Relaxed surfaces of IrBe (P-6m2)

Miller indices refer to the conventional cell with roughly a = 2.8 Å, c = 3.2 Å. A slab's termination, or an adsorbate's site, needn't be the most stable one. Unless it was free, the lattice is the bulk crystal's, which may come from another functional.

A (10-12) slab (11 Be and 11 Ir atoms), relaxed in r2SCAN with the first 8 atoms held:
22
Lattice="2.7459 0 0 0 5.8935 0 0 0 28.8318" pbc="T T F"
Be 1.373 2.444 11.841
Ir 0 4.111 12.777
Be 0 0.525 13.246
Ir 1.373 2.192 14.182
Be 1.373 4.499 14.65
Ir 0 0.273 15.586
Be 0 2.58 16.054
Ir 1.373 4.247 16.991
Ir 0 5.793 7.255
Be 0 2.099 7.717
Ir 1.373 3.899 8.477
Be 1.373 0.392 8.956
Ir 0 2.026 10.022
Be 0 4.326 10.377
Ir 1.373 0.112 11.358
Be 1.373 0.588 17.562
Ir 0 2.32 18.32
Be 0 4.783 18.846
Be 1.373 3.141 19.942
Ir 1.373 0.547 19.992
Be 0 2.011 21.135
Ir 0 4.426 21.089

A (0001) slab (5 Be and 5 Ir atoms), relaxed in r2SCAN with the first 4 atoms held:
10
Lattice="2.7459 0 0 -1.3729 2.378 0 0 0 29.9824" pbc="T T F"
Be 0 1.585 12.381
Ir 0 0 14.121
Be 0 1.585 15.861
Ir 0 0 17.602
Ir 0 0 7.177
Be 0 1.585 8.822
Ir 0 0 10.644
Be 0 1.585 19.329
Ir 0 0 21.086
Be 0 1.585 22.732

A (11-23) slab (30 Be and 30 Ir atoms), relaxed in r2SCAN:
60
Lattice="4.756 0 0 0 10.7849 0 0 0 27.6123" pbc="T T F"
Ir 2.372 3.269 7.712
Be 0.938 0.35 7.849
Be 3.622 0.067 8.021
Ir 0.081 8.976 8.024
Be 1.694 5.301 8.244
Ir 4.666 2.259 8.522
Ir 2.446 7.625 8.546
Be 3.964 4.513 8.715
Be 1.918 9.725 9.075
Ir 0.035 6.579 9.223
Ir 2.345 1.25 9.391
Be 1.496 3.522 9.706
Be 3.878 8.677 9.989
Ir 0.015 0.1 10.252
Ir 2.457 5.614 10.361
Be 1.54 7.79 10.614
Be 4.152 2.227 10.752
Ir 4.751 4.487 11.124
Ir 2.387 9.936 11.274
Be 4.256 6.732 11.487
Be 1.477 1.25 11.627
Ir 2.407 3.39 11.905
Ir 0.028 8.885 12.108
Be 4.014 0.352 12.4
Be 1.549 5.506 12.545
Ir 2.411 7.735 12.877
Ir 0.017 2.465 12.994
Be 3.874 4.62 13.304
Be 1.72 9.875 13.507
Ir 2.39 1.347 13.806
Ir 0.011 6.739 13.806
Be 1.72 3.604 14.106
Be 3.874 8.859 14.308
Ir 0.017 0.229 14.619
Ir 2.411 5.744 14.735
Be 1.549 7.972 15.067
Be 4.014 2.342 15.212
Ir 0.028 4.594 15.504
Ir 2.407 10.088 15.707
Be 1.477 1.444 15.985
Be 4.256 6.747 16.126
Ir 2.387 3.543 16.338
Ir 4.751 8.992 16.488
Be 4.152 0.467 16.861
Be 1.54 5.689 16.998
Ir 2.457 7.865 17.251
Ir 0.015 2.594 17.36
Be 3.878 4.802 17.623
Be 1.496 9.957 17.907
Ir 2.345 1.444 18.221
Ir 0.035 6.9 18.389
Be 1.918 3.754 18.537
Be 3.964 8.966 18.897
Ir 4.666 0.435 19.09
Ir 2.446 5.854 19.066
Be 1.694 8.178 19.368
Be 3.622 2.627 19.591
Ir 0.081 4.503 19.588
Be 0.938 2.344 19.763
Ir 2.372 10.21 19.9
